Relaxed structures: amorphous Si88H12 at 2.144 g/cm³

A learned potential made each cell by melting and quenching, and DFT then relaxed it at 0 K.

A cell of the glass, at a fixed density (H14Si98), relaxed in r2SCAN+rVV10:
112
Lattice="12.8919 0 0 0 12.8919 0 0 0 12.8919" pbc="T T T"
H 9.305 1.239 0.02
Si 5.192 6.479 0.02
Si 11.488 4.702 0.179
Si 0.849 0.67 0.731
Si 1.836 8.539 0.698
Si 2.897 3.017 0.885
Si 6.709 8.188 0.926
Si 4.918 1.859 0.965
Si 12.13 2.372 1.005
Si 10.133 1.227 1.271
H 2.036 1.622 1.313
Si 11.156 10.122 1.269
Si 4.042 12.679 1.374
Si 8.63 7.14 1.626
Si 5.731 11.155 1.615
Si 3.553 7.297 1.831
Si 12.052 6.242 1.946
Si 7.566 3.986 2.041
Si 10.558 8.151 2.324
Si 0.407 9.754 2.259
Si 9.964 11.988 2.33
Si 5.136 9.001 2.405
Si 1.505 6.157 2.594
Si 0.826 12.039 2.552
Si 9.553 3.037 2.661
Si 7.642 11.75 2.8
Si 6.037 2.506 2.912
Si 2.018 3.94 2.863
Si 12.823 2.956 3.222
Si 11.172 4.584 3.344
Si 7.525 5.95 3.279
Si 2.905 12.502 3.442
H 12.62 12.432 3.483
Si 5.23 5.969 3.624
Si 7.159 0.822 3.981
Si 9.679 8.711 4.423
Si 7.765 10.084 4.425
Si 9.203 1.76 4.58
Si 0.291 8.873 4.625
Si 5.575 9.272 4.609
Si 5.29 3.883 4.686
Si 3.721 10.724 4.745
Si 10.285 12.595 4.702
Si 1.122 6.685 4.796
Si 3.068 3.409 4.893
Si 2.277 1.24 5.041
Si 8.729 6.727 5.142
Si 12.868 1.68 5.207
Si 10.47 5.224 5.466
Si 5.163 7.203 5.557
H 0.431 11.711 5.589
H 9.038 2.332 5.948
Si 11.302 9.423 5.951
Si 2.116 9.533 5.957
Si 8.537 11.596 5.973
Si 6.651 0.041 6.094
Si 2.933 7.362 6.127
Si 11.927 11.725 6.133
H 10.046 3.988 6.164
Si 12.569 5.608 6.306
Si 4.659 11.879 6.455
Si 7.153 7.211 6.806
Si 0.214 3.375 6.869
Si 3.073 0.528 7.095
Si 5.889 3.517 7.132
Si 2.453 3.967 7.104
H 12.581 6.477 7.526
H 8.815 4.583 7.669
Si 6.467 1.468 7.893
Si 2.713 6.111 8.033
Si 8.814 10.65 8.023
Si 3.944 2.442 8.131
H 12.373 3.071 8.139
Si 6.911 9.214 8.059
Si 4.788 10.276 8.068
Si 10.579 9.024 8.2
Si 2.408 9.995 8.235
Si 8.1 5.716 8.317
Si 12.3 12.102 8.494
Si 1.731 12.232 8.583
H 1.496 6.37 8.853
H 11.647 0.437 9.026
Si 6.206 4.719 9.151
Si 9.434 7.287 9.373
Si 4.424 6.135 9.572
Si 11.991 10.075 9.823
H 12.496 5.194 9.922
Si 4.877 11.647 9.9
Si 8.623 12.084 9.882
Si 6.584 0.31 10
H 9.787 0.082 10.145
Si 7.592 8.493 10.158
Si 1.316 9.168 10.185
Si 3.004 0.098 10.366
Si 3.689 2.298 10.473
H 8.452 3.116 10.621
Si 5.471 7.764 10.855
Si 7.056 3.545 10.964
Si 12.454 5.838 11.269
Si 10.559 7.236 11.389
Si 4.721 9.898 11.421
Si 8.509 10.31 11.368
Si 3.271 5.664 11.55
Si 5.711 1.822 11.592
Si 1.415 7.214 11.634
Si 2.128 3.62 11.661
Si 10.717 9.599 11.851
Si 2.457 10.124 12.036
Si 2.477 12.357 12.503
Si 6.644 10.176 12.682
Si 7.135 4.932 12.792
Si 9.323 5.806 12.776

A cell of the glass, at a fixed density (H12Si94), relaxed in r2SCAN+rVV10:
106
Lattice="12.7117 0 0 0 12.7117 0 0 0 12.7117" pbc="T T T"
Si 7.351 6.322 0.056
Si 2.892 12.414 0.071
Si 5.023 5.464 0.31
Si 12.471 9.906 0.277
Si 10.145 9.69 0.416
Si 11.536 0.806 0.505
Si 8.576 11.33 0.821
Si 4.378 3.24 0.914
Si 0.332 2.604 0.952
Si 11.238 5.966 0.995
Si 4.916 9.373 1.494
Si 4.128 7.142 1.651
Si 8.481 2.941 1.754
Si 1.816 7.071 1.806
Si 9.447 0.626 1.912
Si 10.178 7.846 1.949
Si 7.175 9.734 1.942
Si 2.442 2.337 2.077
Si 7.903 7.486 2.087
Si 5.599 0.357 2.249
Si 12.095 4.283 2.339
Si 0.841 9.228 2.293
Si 3.197 0.084 2.351
Si 6.111 2.607 2.442
H 10.633 8.294 3.295
H 11.215 3.644 3.36
Si 1.167 5.384 3.403
H 12.546 8.955 3.361
Si 6.925 11.538 3.428
Si 2.101 10.895 3.484
Si 4.083 9.749 3.652
Si 4.446 7.493 3.923
H 9.863 10.993 4.008
Si 9.058 12.255 3.999
Si 2.533 3.524 4.064
Si 6.771 7.239 4.109
Si 4.92 3.603 4.24
H 0.608 6.11 4.587
H 11.322 1.702 4.908
Si 5.63 10.654 5.089
H 8.312 3.331 5.202
Si 6.123 5.348 5.294
Si 7.133 8.953 5.623
H 8.532 9.436 5.834
Si 1.498 10.931 5.804
H 11.006 10.912 5.843
Si 1.736 2.153 5.889
Si 4.112 6.376 5.935
Si 12.235 1.253 6
Si 8.638 0.209 6.24
H 11.86 5.527 6.172
Si 5.404 2.594 6.269
Si 7.415 3.738 6.334
H 8.302 6.531 6.485
Si 12.128 11.639 6.503
H 9.39 1.461 6.558
Si 2.707 0.036 6.691
Si 1.995 6.75 6.78
Si 6.45 0.695 6.892
Si 4.831 11.78 6.934
Si 1.841 9.059 7.253
Si 11.797 5.741 7.653
Si 3.886 8.042 7.743
Si 6.134 8.532 7.652
Si 1.921 3.439 7.865
Si 8.511 6.333 7.956
Si 11.637 1.89 8.141
Si 4.222 3.36 8.145
Si 8.996 11.637 8.22
Si 8.493 4.041 8.358
Si 10.45 7.441 8.44
Si 10.736 3.914 8.616
Si 1.201 5.524 8.56
Si 5.521 10.485 8.785
Si 10.193 9.74 8.945
Si 11.932 11.313 8.881
Si 2.367 0.234 9.016
Si 6.629 6.828 9.135
Si 6.484 1.202 9.163
Si 10.449 0.349 9.375
Si 0.896 1.996 9.384
Si 4.245 1.493 9.62
Si 5.413 4.801 9.551
Si 1.486 8.985 9.682
Si 7.201 11.791 9.666
Si 3.468 7.745 10.025
Si 7.175 3.257 10.147
Si 1.196 11.278 10.11
Si 10.547 7.192 10.726
Si 4.996 9.278 10.735
Si 10.807 3.665 10.943
Si 1.542 5.157 10.954
Si 3.817 5.651 11.022
Si 9.223 9.054 11.039
Si 7.045 8.049 11.106
Si 12.594 8.261 11.281
Si 10.06 1.466 11.435
Si 0.396 3.213 11.367
Si 4.126 1.588 11.943
Si 6.889 11.482 11.939
Si 9.668 5.45 12.064
Si 7.942 2.28 12.224
Si 0.578 11.971 12.299
Si 4.596 10.766 12.409
Si 0.583 6.519 12.614
Si 6.185 0.792 12.66

A cell of the glass, at a fixed density (H14Si98), relaxed in r2SCAN+rVV10:
112
Lattice="12.8919 0 0 0 12.8919 0 0 0 12.8919" pbc="T T T"
Si 10.469 2.348 0.222
Si 9.591 5.373 0.338
Si 10.484 9.451 0.342
Si 2.9 7.103 0.478
Si 2.715 9.372 0.522
Si 3.557 12.431 0.729
Si 1.244 12.232 0.805
H 7.674 1.084 0.959
Si 6.758 10.882 1.049
Si 1.711 2.71 1.23
Si 0.522 4.719 1.376
Si 6.442 4.215 1.529
Si 7.722 6.195 1.468
Si 10.82 0.507 1.558
Si 11.167 4.172 1.609
Si 4.515 10.446 1.586
Si 6.874 0.251 1.908
Si 8.673 9.644 1.874
Si 0.236 0.977 2.022
Si 1.132 10.287 2.059
Si 4.652 0.875 2.228
Si 11.912 9.382 2.333
Si 3.427 6.564 2.704
Si 3.405 2.706 2.863
Si 4.726 4.595 3.141
Si 8.395 7.661 3.118
Si 1.178 5.988 3.245
H 4.434 0.071 3.486
Si 10.158 10.589 3.505
Si 9.942 0.04 3.73
Si 12.422 7.613 3.845
Si 10.518 4.306 3.942
Si 4.258 10.466 3.902
Si 7.582 0.338 4.149
H 9.201 3.622 4.077
Si 0.802 0.297 4.21
Si 4.446 8.082 4.228
Si 2.013 11.112 4.176
Si 10.265 6.688 4.3
H 5.108 4.735 4.582
Si 2.053 2.232 4.702
H 7.296 3.558 4.842
Si 6.774 7.927 4.774
Si 1.158 4.412 4.956
Si 5.989 11.637 5.12
H 5.388 2.189 5.299
Si 6.879 2.259 5.431
Si 11.64 12.793 5.431
H 6.952 6.665 5.549
Si 11.977 3.939 5.86
Si 10.533 10.751 5.884
Si 0.293 8.309 6.025
Si 6.988 9.821 6.211
Si 3.888 7.025 6.289
Si 1.668 10.206 6.352
Si 10.038 7.165 6.612
H 5.201 6.569 6.815
Si 2.509 5.155 6.86
Si 2.42 2.465 6.951
H 8.664 7.007 7.149
H 10.035 2.735 7.157
Si 11.328 9.019 7.227
Si 5.106 12.334 7.269
Si 11.449 5.552 7.44
Si 3.38 9.004 7.446
Si 8.686 10.968 7.379
Si 0.688 6.501 7.531
Si 0.155 2.592 7.573
Si 12.174 0.445 7.656
Si 7.233 2.227 7.802
H 6.869 7.354 7.84
Si 5.37 10.116 7.892
Si 1.183 11.934 8.003
Si 3.118 0.542 8.134
Si 7.204 12.811 8.223
Si 9.46 2.733 8.555
Si 3.604 4.691 9.027
Si 5.439 2.913 9.335
Si 6.529 7.38 9.285
Si 10.61 0.808 9.424
Si 10.782 4.588 9.455
Si 12.164 9.082 9.518
Si 2.871 8.467 9.644
Si 8.941 10.055 9.616
Si 0.845 7.363 9.659
Si 12.78 3.39 9.834
Si 4.393 6.739 9.835
Si 6.627 9.639 9.843
Si 0.632 10.969 10.096
Si 3.894 1.268 10.283
Si 7.384 12.79 10.583
Si 1.827 4.415 10.679
Si 7.663 5.999 10.703
Si 9.55 12.068 10.72
Si 10.336 8.56 10.926
Si 9.946 6.176 11.025
H 7.081 1.25 11.148
Si 6.753 3.854 11.071
Si 2.629 10.249 11.148
Si 11.899 1.687 11.211
Si 4.142 12.082 11.417
Si 6.233 11.095 11.62
Si 12.807 12.441 11.784
Si 2.98 2.823 12.004
Si 4.652 6.431 12.114
H 12.798 6.841 12.167
Si 1.107 5.972 12.363
H 7.105 8.637 12.4
Si 6.784 7.189 12.528
Si 4.966 4.164 12.554
Si 10.768 11.728 12.732
Si 8.307 3.367 12.854

A cell of the glass, at a fixed density (H12Si94), relaxed in r2SCAN+rVV10:
106
Lattice="12.7117 0 0 0 12.7117 0 0 0 12.7117" pbc="T T T"
Si 6.541 11.094 0.071
Si 2.907 0.618 0.404
Si 6.781 0.748 0.52
Si 11.712 1.608 0.613
Si 1.253 2.379 0.555
Si 12.366 12.063 0.557
Si 1.926 9.436 1.017
Si 1.886 6.08 1.241
Si 4.161 8.804 1.243
Si 1.746 11.723 1.545
Si 4.761 1.217 1.649
Si 5.548 4.863 1.724
Si 10.978 8.431 1.793
H 10.536 4.987 1.984
Si 9.167 11.15 1.992
Si 4.029 6.665 2.137
Si 11.384 10.699 2.077
Si 8.414 0.654 2.234
Si 1.834 3.924 2.176
Si 0.573 7.825 2.161
Si 5.659 10.377 2.163
Si 10.375 1.876 2.552
Si 4.098 3.25 2.618
Si 9.876 4.153 3.043
H 6.233 7.448 3.026
Si 7.515 4.638 3.204
Si 8.979 9.162 3.249
Si 5.275 12.41 3.341
Si 6.691 8.77 3.54
Si 1.692 12.241 3.827
H 7.557 5.965 3.893
Si 12.271 11.296 4.132
Si 7.201 0.83 4.233
Si 0.828 3.853 4.301
Si 3.341 6.812 4.344
Si 1.467 8.181 4.325
H 1.949 9.606 4.345
Si 11.31 0.729 4.448
Si 0.778 1.548 4.651
Si 6.789 3.206 4.933
Si 4.4 3.294 4.935
Si 11.264 4.412 5.008
Si 3.739 12.157 5.019
Si 2.669 4.869 5.416
Si 9.26 10.037 5.439
H 5.595 5.788 5.832
Si 5.955 8.825 5.828
Si 11.544 10.026 5.917
Si 8.21 12.156 5.867
Si 4.702 6.931 6.225
Si 0.098 8.079 6.233
Si 3.919 1.455 6.262
H 7.796 5.907 6.402
Si 4.626 10.638 6.546
Si 10.272 0.461 6.612
Si 11.543 6.15 6.676
Si 1.672 1.351 6.788
Si 10.962 2.808 6.783
Si 7.659 4.475 6.814
Si 7.878 9.232 7.162
Si 2.716 5.987 7.546
Si 6.422 11.989 7.474
Si 11.715 11.53 7.633
H 9.085 8.091 7.671
Si 5.659 1.528 7.928
Si 0.273 2.85 7.86
Si 1.264 12.068 7.908
Si 8.519 1.557 7.993
Si 2.825 10.223 8.047
Si 0.418 5.142 8.109
Si 1.673 8.074 8.052
Si 9.391 3.731 8.161
Si 10.071 7.029 8.378
Si 6.15 3.941 8.492
H 8.911 6.238 8.876
Si 4.19 5.035 9.093
Si 7.301 10.53 9.114
H 12.425 5.244 9.439
Si 11.132 10.486 9.669
Si 1.16 0.241 10.049
Si 4.92 1.314 10.106
Si 0.08 2.297 10.077
Si 9.042 0.844 10.181
Si 11.133 8.172 10.205
Si 0.755 7.664 10.281
Si 3.459 10.445 10.308
Si 9.123 11.278 10.428
Si 9.502 4.142 10.491
Si 3.854 3.305 10.722
Si 7.136 3.94 10.698
Si 5.69 10.056 10.819
H 10.139 5.439 10.865
Si 3.274 12.667 10.915
Si 7.032 1.643 11.124
Si 4.167 6.32 11.06
Si 10.704 2.207 11.198
Si 0.049 11.255 11.151
Si 1.611 3.589 11.306
Si 1.615 9.524 11.42
Si 1.843 5.96 11.575
Si 5.316 8.12 11.998
Si 5.34 4.598 12.088
H 8.986 7.054 12.395
Si 9.885 8.25 12.352
H 6.563 7.482 12.541
Si 8.743 10.352 12.533

A cell of the glass, at a fixed density (H14Si98), relaxed in r2SCAN+rVV10:
112
Lattice="12.8919 0 0 0 12.8919 0 0 0 12.8919" pbc="T T T"
Si 3.307 3.55 0.11
Si 10.591 3.802 0.133
Si 10.443 0.421 0.283
Si 9.075 10.121 0.309
Si 6.081 0.065 0.549
Si 2.547 10.747 0.635
H 0.937 1.531 0.83
Si 10.702 6 0.866
H 11.017 12.134 1.005
H 8.88 11.358 1.148
H 3.503 11.807 1.11
Si 6.968 5.219 1.287
Si 4.979 6.395 1.265
Si 0.048 6.697 1.281
Si 6.089 9.843 1.845
Si 10.465 2.214 1.871
Si 8.73 6.617 1.919
Si 8.168 8.851 1.945
Si 12.334 8.921 1.869
Si 3.491 4.792 2.128
Si 1.399 10.019 2.551
Si 6.296 12.052 2.713
Si 4.859 8.099 2.804
Si 1.674 6.112 2.876
H 0.306 1.002 2.996
H 0.318 3.392 2.968
Si 6.966 3.898 3.223
Si 12.374 2.196 3.309
Si 2.625 8.226 3.45
Si 8.75 2.272 3.581
H 3.461 11.018 3.59
H 11.043 12.251 3.636
Si 4.679 3.762 3.908
Si 11.133 9.128 3.938
Si 8.9 9.927 3.899
Si 8.012 5.883 3.977
Si 8.251 12.442 3.964
H 0.98 5.563 4.072
Si 4.541 11.828 4.222
H 1.559 12.805 4.218
H 6.595 1.764 4.426
Si 1.034 11.44 4.477
Si 6.101 7.13 4.569
Si 11.645 11.301 4.627
H 2.823 1.638 4.87
H 1.902 3.911 5.339
Si 7.362 8.941 5.437
Si 3.892 0.806 5.485
Si 9.814 3.508 5.589
Si 11.958 2.443 5.68
Si 5.046 5.266 5.695
Si 3.061 8.776 5.667
Si 6.033 1.577 5.802
Si 9.497 6.001 5.758
Si 11.318 7.605 5.766
Si 5.772 10.66 5.866
Si 7.251 12.462 6.067
Si 0.748 4.005 6.286
Si 2.104 10.763 6.495
Si 0.041 6.203 6.816
Si 6.258 3.592 6.95
Si 11 11.546 6.865
Si 7.914 7.353 7.139
Si 2.064 7.435 7.266
Si 12.217 0.672 7.408
Si 3.143 12.673 7.429
Si 8.513 3.45 7.557
Si 3.905 6.11 7.618
Si 11.156 9.232 7.562
Si 8.861 12.169 7.673
Si 6.136 9.613 7.865
Si 5.815 7.344 8.326
Si 1.44 3.309 8.414
Si 1.767 9.456 8.437
Si 1.429 0.97 8.488
Si 8.923 1.394 8.617
Si 9.209 8.548 8.641
Si 11.516 5.609 8.706
H 5.846 11.772 8.82
Si 5.235 3.336 9.046
Si 7.997 10.461 9.075
Si 3.264 4.539 9.236
Si 11.112 1.596 9.252
Si 4.528 12.298 9.289
Si 12.583 9.191 9.4
Si 9.036 4.911 9.455
Si 12.32 3.609 9.601
Si 3.171 10.473 10.072
Si 6.644 4.711 10.303
Si 5.417 1.415 10.35
Si 8.806 7.112 10.42
Si 12.304 7.065 10.372
Si 7.81 1.462 10.596
Si 6.413 6.998 10.554
Si 1.129 0.73 10.874
Si 11.7 0.283 11.104
Si 12.246 10.812 11.076
Si 8.883 3.461 11.358
Si 3.052 5.39 11.443
Si 7.739 10.775 11.402
Si 1.585 11.456 11.512
Si 12.656 3.91 11.904
Si 10.581 7.421 11.914
Si 0.802 6.046 11.976
Si 4.565 7.159 11.999
Si 3.858 9.406 12.028
Si 8.235 0.013 12.316
Si 6.819 3.799 12.409
Si 1.368 2.342 12.539
Si 5.179 2.125 12.591
Si 5.705 10.724 12.563
Si 11.226 9.546 12.769

A cell of the glass, at a fixed density (H12Si93), relaxed in r2SCAN+rVV10:
105
Lattice="12.6667 0 0 0 12.6667 0 0 0 12.6667" pbc="T T T"
Si 10.448 9.837 0.013
Si 2.09 0.903 0.126
Si 4.536 6.549 0.203
Si 1.847 3.257 0.27
H 0.362 3.446 0.311
Si 6.661 5.465 0.342
Si 6.739 9.929 0.469
H 9.302 1.672 0.981
Si 4.752 10.968 1.126
Si 6.463 3.285 1.289
Si 8.509 6.772 1.253
Si 2.781 9.629 1.381
Si 9.3 0.297 1.567
H 7.729 3.036 2.028
Si 1.114 0.351 2.241
Si 3.563 7.534 2.184
Si 7.211 8.464 2.223
Si 12.299 6.146 2.261
Si 10.668 10.019 2.328
Si 2.565 3.805 2.39
Si 11.43 12.266 2.447
Si 1.905 5.973 2.782
Si 4.683 3.074 2.864
H 10.535 3.448 3.178
Si 8.484 10.175 3.223
Si 1.914 10.889 3.196
Si 5.346 11.961 3.152
Si 7.664 12.389 3.165
Si 3.72 0.942 3.266
Si 0.924 2.49 3.356
Si 6.391 6.525 3.414
Si 11.627 8.149 3.409
Si 11.825 4.119 3.493
Si 8.68 6.029 3.48
H 8.783 2.529 3.767
H 8.977 4.612 3.819
Si 4.073 8.275 4.398
Si 4.004 10.55 4.42
Si 0.577 9.415 4.537
Si 8.14 1.49 4.618
Si 11.717 0.1 4.73
Si 9.915 7.488 4.859
Si 1.707 5.721 5.128
Si 4.455 2.732 5.168
Si 8.689 9.403 5.326
Si 0.829 1.482 5.43
Si 5.83 7.336 5.533
Si 2.073 7.954 5.552
Si 3.053 0.739 5.718
Si 12.219 4.931 5.71
Si 9.805 0.601 5.904
Si 12.047 10.861 5.988
Si 6.532 2.243 6.06
Si 3.38 4.508 6.304
H 8.32 4.824 6.564
Si 9.753 10.996 6.602
Si 3.926 11.277 6.615
Si 10.774 6.605 6.843
Si 7.006 8.875 6.807
Si 0.286 3.123 7.043
Si 5.275 5.707 7.073
Si 7.1 4.206 7.168
Si 6.147 11.002 7.485
Si 6.833 0.573 7.664
H 10.056 5.602 7.686
Si 1.567 8.441 7.723
H 11.669 2.408 7.94
Si 10.582 1.017 8.016
Si 2.965 1.335 8.006
Si 12.212 11.895 8.069
Si 2.347 3.541 8.191
Si 8.742 8.079 8.22
Si 11.954 8.141 8.181
Si 2.525 10.437 8.351
H 0.893 5.519 8.701
Si 9.19 10.258 8.776
Si 4.934 0.797 9.016
Si 1.538 12.466 9.031
Si 8.519 1.352 9.23
Si 0.908 6.886 9.303
Si 7.452 3.486 9.374
Si 5.196 6.092 9.391
Si 11.457 10.111 9.391
Si 6.921 10.835 9.765
Si 3.723 4.367 9.97
Si 5.391 2.696 10.251
Si 8.453 7.344 10.421
Si 3.419 9.744 10.384
Si 4.708 11.713 10.535
Si 7.162 5.424 10.649
Si 4.75 7.877 10.826
Si 6.802 8.911 11.046
Si 7.675 0.105 11.069
H 12.138 0.949 11.052
Si 0.616 12.652 11.203
Si 12.399 10.459 11.519
Si 1.221 6.914 11.585
Si 2.818 5.168 11.938
Si 1.704 9.233 11.955
H 11.533 4.888 12.086
Si 6.088 1.636 12.235
Si 9.967 7.572 12.211
Si 4.301 0.16 12.51
Si 11.87 6.254 12.594
Si 8.649 11.357 12.663
